Computed properties of KGaGeSe3S (P1)

This crystal was derived from KGaSnS4 (I-4; itself a constructed crystal) by replacing Sn by Ge, then replacing 75% of the S by Se in an ordered pattern.

r2SCAN: meta-GGA DFT (our DFT code), gave the structure
HSE06: hybrid DFT (our DFT code), relaxed for itself
PBEsol: plane-wave DFT (our DFT code), relaxed for itself

Computing times, on virtual CPUs of a shared AMD EPYC server
Method | k-points | One run
r2SCAN (our DFT code) | 5×5×5 | 2 min on 1 CPU
PBEsol (our DFT code) | 5×5×5 | 97 s on 1 CPU
HSE06 (our DFT code) | 3×3×3 | 90 s on 1 CPU
HISS (our DFT code) | 3×3×3 | 84 s on 1 CPU
One run is the wall time to compute the 7-atom cell from scratch, at fixed geometry with those k-points, plus any analysis of its bands, orbitals and charges, which differs between methods. Semilocal runs correct the energies, forces and stresses of HSE06 (our DFT code) and HISS (our DFT code) for a coarse k-mesh, and a single run's time leaves them out.

The formation energy's elemental references include the S8 molecule. The HSE06 k-mesh is coarse, which can put its gap about 0.05 eV off.

The crystal is triclinic (P1). Its primitive cell in extended XYZ format, in Å:
7
Lattice="3.4513 -3.4784 4.3578 -3.355 3.4932 4.2944 -3.4018 -3.4439 -4.3697" pbc="T T T"
Se 1.303 -1.513 5.641
Se -4.564 -1.863 1.232
Se -1.476 -1.179 3.02
S -1.833 -2.295 -1.29
K -0.052 -0.057 -0.051
Ga -3.383 0.055 2.145
Ge -3.314 -3.413 -0.051

Property | r2SCAN | HSE06 | PBEsol
Band gap (eV) | 2.63 | 3.22 | 2.15
Formation energy (eV/atom) | −0.792 | −0.761 | −0.647
Volume per atom (Å³) | 28.90 | 29.38 | 28.29
Mean static permittivity | 7.9 | n/a | 8.7
Bulk modulus (GPa) | n/a | 21 | 19
Harmonic-mean electron mass (m_e) | 0.443 | 0.414 | 0.367

In r2SCAN the valence edge is mainly Se p. Local-orbital PBEsol+D3(BJ) in the program SIESTA disagrees on the harmonic-mean electron mass, giving 0.677 m_e. The machine-learned potential PET-OMAD-S+D3(BJ) disagrees on the volume per atom, giving 26.16 Å³.

At 0 K, r2SCAN finds no imaginary vibration at the zone centre.